Relaxed structures from a DFT study of HfN (Fm-3m); in tension along [100]

They can include metastable forms, forms that only their symmetry keeps from distorting, and reference structures, such as a clean host or a free molecule. Many lattices were held, and may come from another functional.

The crystal (HfN), relaxed in r2SCAN with its tensile strain held at 1% and its other strains free:
{"group": "I4/mmm", "cell": {"a": 3.193, "c": 4.568}, "sites": [["Hf", "2a", 0, 0, 0], ["N", "2b", 0, 0, 0.5]]}

The crystal (HfN), relaxed in r2SCAN with its tensile strain held at 2.5% and its other strains free:
{"group": "I4/mmm", "cell": {"a": 3.186, "c": 4.636}, "sites": [["Hf", "2a", 0, 0, 0], ["N", "2b", 0, 0, 0.5]]}

The crystal (HfN), relaxed in r2SCAN with its tensile strain held at 5% and its other strains free:
{"group": "I4/mmm", "cell": {"a": 3.175, "c": 4.749}, "sites": [["Hf", "2a", 0, 0, 0], ["N", "2b", 0, 0, 0.5]]}

The crystal (HfN), relaxed in r2SCAN with its tensile strain held at 7.5% and its other strains free:
{"group": "I4/mmm", "cell": {"a": 3.165, "c": 4.862}, "sites": [["Hf", "2a", 0, 0, 0], ["N", "2b", 0, 0, 0.5]]}

The crystal (HfN), relaxed in r2SCAN with its tensile strain held at 10% and its other strains free:
{"group": "I4/mmm", "cell": {"a": 3.153, "c": 4.975}, "sites": [["Hf", "2a", 0, 0, 0], ["N", "2b", 0, 0, 0.5]]}

The crystal (HfN), relaxed in r2SCAN with its tensile strain held at 12.5% and its other strains free:
{"group": "I4/mmm", "cell": {"a": 3.141, "c": 5.088}, "sites": [["Hf", "2a", 0, 0, 0], ["N", "2b", 0, 0, 0.5]]}

The crystal (HfN), relaxed in r2SCAN with its tensile strain held at 15% and its other strains free:
{"group": "I4/mmm", "cell": {"a": 3.131, "c": 5.201}, "sites": [["Hf", "2a", 0, 0, 0], ["N", "2b", 0, 0, 0.5]]}

The crystal (HfN), relaxed in r2SCAN with its tensile strain held at 8.75% and its other strains free:
{"group": "I4/mmm", "cell": {"a": 3.159, "c": 4.918}, "sites": [["Hf", "2a", 0, 0, 0], ["N", "2b", 0, 0, 0.5]]}

The crystal (HfN), relaxed in r2SCAN with its tensile strain held at 11% and its other strains free:
{"group": "I4/mmm", "cell": {"a": 3.148, "c": 5.02}, "sites": [["Hf", "2a", 0, 0, 0], ["N", "2b", 0, 0, 0.5]]}

The crystal (HfN), relaxed in PBEsol with its tensile strain held at 1% and its other strains free:
{"group": "I4/mmm", "cell": {"a": 3.18, "c": 4.549}, "sites": [["Hf", "2a", 0, 0, 0], ["N", "2b", 0, 0, 0.5]]}

The crystal (HfN), relaxed in PBEsol with its tensile strain held at 2.5% and its other strains free:
{"group": "I4/mmm", "cell": {"a": 3.174, "c": 4.616}, "sites": [["Hf", "2a", 0, 0, 0], ["N", "2b", 0, 0, 0.5]]}

The crystal (HfN), relaxed in PBEsol with its tensile strain held at 5% and its other strains free:
{"group": "I4/mmm", "cell": {"a": 3.163, "c": 4.729}, "sites": [["Hf", "2a", 0, 0, 0], ["N", "2b", 0, 0, 0.5]]}

The crystal (HfN), relaxed in PBEsol with its tensile strain held at 7.5% and its other strains free:
{"group": "I4/mmm", "cell": {"a": 3.154, "c": 4.841}, "sites": [["Hf", "2a", 0, 0, 0], ["N", "2b", 0, 0, 0.5]]}

The crystal (HfN), relaxed in PBEsol with its tensile strain held at 12.5% and its other strains free:
{"group": "I4/mmm", "cell": {"a": 3.131, "c": 5.066}, "sites": [["Hf", "2a", 0, 0, 0], ["N", "2b", 0, 0, 0.5]]}

The crystal (HfN), relaxed in PBEsol with its tensile strain held at 15% and its other strains free:
{"group": "I4/mmm", "cell": {"a": 3.12, "c": 5.179}, "sites": [["Hf", "2a", 0, 0, 0], ["N", "2b", 0, 0, 0.5]]}

The crystal (HfN), relaxed in PBEsol with its tensile strain held at 8.75% and its other strains free:
{"group": "I4/mmm", "cell": {"a": 3.148, "c": 4.898}, "sites": [["Hf", "2a", 0, 0, 0], ["N", "2b", 0, 0, 0.5]]}

The crystal (HfN), relaxed in PBEsol with its tensile strain held at 11.15% and its other strains free:
{"group": "I4/mmm", "cell": {"a": 3.137, "c": 5.006}, "sites": [["Hf", "2a", 0, 0, 0], ["N", "2b", 0, 0, 0.5]]}

The crystal (HfN), relaxed in PBEsol with its tensile strain held at 10% and its other strains free:
{"group": "I4/mmm", "cell": {"a": 3.142, "c": 4.954}, "sites": [["Hf", "2a", 0, 0, 0], ["N", "2b", 0, 0, 0.5]]}

The crystal (HfN), relaxed in RPBE with its tensile strain held at 1% and its other strains free:
{"group": "I4/mmm", "cell": {"a": 3.229, "c": 4.619}, "sites": [["Hf", "2a", 0, 0, 0], ["N", "2b", 0, 0, 0.5]]}

The crystal (HfN), relaxed in RPBE with its tensile strain held at 2.5% and its other strains free:
{"group": "I4/mmm", "cell": {"a": 3.221, "c": 4.688}, "sites": [["Hf", "2a", 0, 0, 0], ["N", "2b", 0, 0, 0.5]]}

The crystal (HfN), relaxed in RPBE with its tensile strain held at 5% and its other strains free:
{"group": "I4/mmm", "cell": {"a": 3.209, "c": 4.802}, "sites": [["Hf", "2a", 0, 0, 0], ["N", "2b", 0, 0, 0.5]]}

The crystal (HfN), relaxed in RPBE with its tensile strain held at 7.5% and its other strains free:
{"group": "I4/mmm", "cell": {"a": 3.199, "c": 4.916}, "sites": [["Hf", "2a", 0, 0, 0], ["N", "2b", 0, 0, 0.5]]}

The crystal (HfN), relaxed in RPBE with its tensile strain held at 12.5% and its other strains free:
{"group": "I4/mmm", "cell": {"a": 3.174, "c": 5.145}, "sites": [["Hf", "2a", 0, 0, 0], ["N", "2b", 0, 0, 0.5]]}

The crystal (HfN), relaxed in RPBE with its tensile strain held at 15% and its other strains free:
{"group": "I4/mmm", "cell": {"a": 3.163, "c": 5.259}, "sites": [["Hf", "2a", 0, 0, 0], ["N", "2b", 0, 0, 0.5]]}

The crystal (HfN), relaxed in RPBE with its tensile strain held at 8.75% and its other strains free:
{"group": "I4/mmm", "cell": {"a": 3.193, "c": 4.973}, "sites": [["Hf", "2a", 0, 0, 0], ["N", "2b", 0, 0, 0.5]]}

The crystal (HfN), relaxed in RPBE with its tensile strain held at 10% and its other strains free:
{"group": "I4/mmm", "cell": {"a": 3.186, "c": 5.031}, "sites": [["Hf", "2a", 0, 0, 0], ["N", "2b", 0, 0, 0.5]]}
